Relaxed surfaces of Mg2SiO4 (Cmc21)

Miller indices refer to the conventional cell with roughly a = 2.8 Å, b = 9.5 Å, c = 9.5 Å. A slab's termination, or an adsorbate's site, needn't be the most stable one. Unless it was free, the lattice is the bulk crystal's, which may come from another functional.

A (130) slab (20 Mg, 40 O and 10 Si atoms), relaxed in r2SCAN with the first 24 atoms held:
70
Lattice="6.2587 0 0 0 9.3656 0 0 0 24.112" pbc="T T F"
O 3.122 1.327 10.226
Si 5.215 7.624 10.232
O 3.451 8.061 10.517
O 5.79 9.154 10.74
Mg 1.53 9.363 10.663
O 0.165 4.471 11.301
Mg 4.425 4.681 11.378
O 2.503 3.379 11.524
Si 0.74 2.941 11.81
O 2.833 6.01 11.815
Mg 0.822 6.264 11.882
O 5.148 7.051 12.018
O 5.233 2.368 12.094
Mg 3.301 1.581 12.23
O 1.29 1.327 12.297
Si 3.383 7.624 12.302
O 1.62 8.061 12.588
Mg 5.957 9.363 12.734
O 3.958 9.154 12.811
O 4.592 4.471 13.372
Mg 2.593 4.681 13.449
O 0.672 3.379 13.595
Si 5.167 2.941 13.88
O 1.001 6.01 13.886
O 3.777 4.481 7.028
O 0.289 6.371 7.303
Mg 1.817 4.893 7.352
O 6.082 3.594 7.641
Mg 4.553 6.319 7.657
Si 4.408 3.151 7.821
O 4.881 1.496 7.912
Mg 0.675 1.735 7.919
O 2.565 2.476 8.036
O 2.569 6.972 7.97
Si 0.95 7.576 8.227
O 1.41 9.191 8.253
Mg 3.515 0.032 8.458
O 5.19 8.109 8.542
O 1.972 4.537 9.297
Mg 6.25 4.565 9.375
O 4.283 3.423 9.545
Si 2.517 2.946 9.73
O 4.759 5.981 9.729
Mg 2.743 6.267 9.829
O 0.785 7.139 9.917
O 0.777 2.356 10.039
Mg 5.125 1.577 10.127
Mg 5.256 6.26 13.985
O 3.346 7.039 14.073
O 3.338 2.456 14.195
Mg 1.38 1.584 14.283
O 5.623 1.298 14.383
Si 1.606 7.629 14.382
O 6.099 8.105 14.567
Mg 4.132 9.248 14.737
O 2.151 9.219 14.815
O 5.192 3.426 15.57
Mg 0.608 4.715 15.654
Si 3.173 2.893 15.885
O 2.713 4.508 15.859
O 1.554 2.289 16.142
O 1.558 7.159 16.076
O 5.501 6.179 16.2
Mg 3.449 6.418 16.193
Si 5.974 7.834 16.291
Mg 5.829 1.637 16.455
O 4.3 8.277 16.471
Mg 2.306 0.21 16.76
O 3.834 1.688 16.809
O 0.346 9.164 17.084

A (131) slab (24 Mg, 48 O and 12 Si atoms), relaxed in r2SCAN with the first 31 atoms held:
84
Lattice="6.2587 0 0 1.8316 9.5918 0 0 0 26.0796" pbc="T T F"
O 7.621 7.881 10.832
Mg 3.362 8.102 10.802
O 4.664 4.579 11.204
Mg 2.654 4.812 11.324
O 6.98 5.551 11.626
Si 5.215 6.05 12.028
O 2.503 1.626 12.373
O 6.424 2.741 12.391
O 3.451 6.416 12.401
Mg 4.425 2.929 12.512
Si 0.74 1.137 12.557
O 5.233 0.516 12.711
O 3.122 9.048 12.684
Mg 5.133 9.31 12.674
Mg 1.53 7.655 12.824
O 5.79 7.434 12.854
O 2.833 4.132 13.225
Mg 7.081 4.365 13.346
O 5.148 5.104 13.648
Si 3.383 5.603 14.05
O 0.672 1.179 14.395
O 4.592 2.294 14.413
O 1.62 5.969 14.423
Mg 2.593 2.482 14.533
Si 5.167 0.69 14.579
O 3.402 0.069 14.733
O 7.549 8.601 14.706
Mg 3.301 8.863 14.696
Mg 5.957 7.208 14.846
O 3.958 6.987 14.876
O 1.001 3.685 15.247
O 1.942 6.569 6.676
Mg 6.419 6.551 7.235
O 4.526 6.402 7.329
Si 3.06 6.996 7.728
O 3.264 8.616 8.044
O 4.833 0.914 8.055
O 3.784 3.668 8.198
Mg 0.544 0.761 8.312
Mg 5.111 9.291 8.433
Mg 1.827 3.622 8.509
O 6.514 7.932 8.614
O 2.309 1.49 8.732
Si 4.629 2.398 8.708
O 6.208 2.847 8.73
O 6.625 5.4 9.038
Mg 4.554 5.321 9.063
O 2.818 6.32 9.268
Si 6.735 6.88 9.859
O 4.262 2.063 10.341
O 2.021 3.253 10.438
Si 2.448 1.581 10.465
O 5.16 6.883 10.516
Mg 5.107 0.183 10.628
Mg 6.382 3.705 10.613
O 4.926 9.515 10.574
O 0.754 0.914 10.733
Mg 5.267 3.892 15.29
O 3.355 4.664 15.672
Si 1.594 5.146 16.055
O 5.094 0.729 16.422
O 6.058 5.496 16.428
O 2.801 1.903 16.531
Si 3.358 0.264 16.644
Mg 7.662 8.388 16.663
Mg 4.113 6.694 16.763
O 5.667 8.1 16.764
O 3.424 9.186 16.818
O 2.119 6.576 16.871
Mg 0.966 2.393 17.033
Mg 3.45 3.63 17.5
O 1.559 4.266 17.626
O 5.454 3.264 17.8
Si 5.909 4.932 18.054
O 4.258 5.356 18.276
O 3.426 0.335 18.41
Mg 5.241 1.126 18.458
Si 3.194 9.295 18.528
O 7.802 8.684 18.644
O 0.918 1.259 18.769
Mg 2.329 6.458 18.829
Mg 5.829 7.935 18.83
O 6.606 6.015 19.097
O 3.834 7.936 19.203
